Relaxed structures from a DFT study of Ir on Ni's site in NiSi (Pnma)

They can include metastable forms and reference structures, such as a clean host or a free molecule. Learned potentials proposed many of the starting structures, and made any amorphous part.

A periodic cell (IrNi47Si48), relaxed in PBEsol:
96
Lattice="0 0 -11.022 0 -10.0772 -5.511 -10.1986 0 -5.511" pbc="T T T"
Ni -10.148 -9.236 -21.017
Si -9.29 -9.237 -18.813
Si -9.295 -5.882 -18.815
Ni -7.7 -7.561 -18.258
Ni -5.141 -7.562 -17.571
Si -6.744 -9.226 -17
Si -6.738 -5.884 -17.016
Si -8.564 -7.562 -16.057
Si -3.446 -7.562 -16.062
Si -8.565 -4.21 -16.063
Si -8.564 -0.834 -16.063
Ni -10.149 -9.241 -15.506
Ni -5.046 -9.22 -15.507
Ni -10.148 -5.884 -15.505
Ni -5.043 -5.91 -15.511
Ni -10.135 -2.521 -15.507
Ni -7.603 -9.236 -14.807
Ni -2.49 -9.237 -14.811
Ni -7.604 -5.884 -14.813
Ni -2.495 -5.878 -14.817
Ni -7.634 -2.523 -14.815
Si -6.013 -7.563 -14.251
Si -0.907 -7.556 -14.263
Si -6.017 -4.263 -14.211
Si -6.018 -0.78 -14.211
Si -9.294 -9.238 -13.304
Si -4.178 -9.225 -13.314
Si -9.29 -5.882 -13.301
Si -4.178 -5.88 -13.303
Si -9.284 -2.522 -13.295
Si -4.176 -2.521 -13.229
Ni -2.591 -7.553 -12.75
Ni -7.7 -7.559 -12.747
Ni -7.702 -4.213 -12.731
Ni -2.595 -4.202 -12.736
Ni -7.702 -0.831 -12.732
Ni -2.595 -0.841 -12.737
Ni -5.141 -7.559 -12.06
Ni -0.047 -7.558 -12.06
Ni -0.051 -4.203 -12.06
Ni -5.147 -4.226 -12.027
Ni -5.147 -0.816 -12.027
Si -6.738 -9.236 -11.505
Si -1.626 -9.239 -11.518
Si -6.743 -5.894 -11.489
Si -1.634 -5.879 -11.501
Si -6.73 -2.521 -11.513
Si -1.628 -2.521 -11.499
Si -3.447 -7.558 -10.551
Si -8.564 -7.557 -10.546
Si -8.563 -4.2 -10.537
Si -3.456 -4.206 -10.53
Si -8.563 -0.843 -10.537
Si -3.457 -0.837 -10.53
Ni -5.044 -9.213 -10
Ni -10.149 -5.879 -9.994
Ni -5.045 -5.9 -9.995
Ni -10.155 -2.521 -9.994
Ni -5.051 -2.521 -9.995
Ni -7.604 -9.235 -9.302
Ni -2.496 -9.241 -9.306
Ni -7.603 -5.884 -9.295
Ni -2.49 -5.884 -9.3
Ni -7.596 -2.521 -9.303
Ni -2.498 -2.521 -9.302
Si -0.907 -7.564 -8.752
Si -6.006 -4.21 -8.761
Si -0.9 -4.2 -8.754
Si -6.006 -0.833 -8.761
Si -0.899 -0.843 -8.755
Si -6.012 -7.558 -8.74
Si -4.178 -9.24 -7.792
Si -4.178 -5.895 -7.803
Si -9.288 -2.521 -7.793
Si -4.19 -2.521 -7.793
Ni -7.703 -4.218 -7.251
Ni -2.588 -4.199 -7.252
Ni -7.703 -0.826 -7.251
Ni -2.588 -0.844 -7.253
Ni -2.59 -7.566 -7.239
Ni -5.142 -4.238 -6.583
Ni -5.143 -0.806 -6.582
Ni -0.047 -7.562 -6.549
Ni -0.041 -4.202 -6.549
Ni -0.041 -0.841 -6.55
Si -6.782 -2.522 -6.053
Si -1.634 -9.241 -5.991
Si -1.626 -5.881 -6.007
Si -1.623 -2.521 -6.007
Si -3.43 -4.222 -5.066
Si -3.429 -0.82 -5.067
Ir -5.068 -2.521 -4.465
Ni -2.473 -2.521 -3.785
Si -0.912 -4.201 -3.237
Si -0.912 -0.842 -3.237
Ni -0.05 -0.84 -1.038
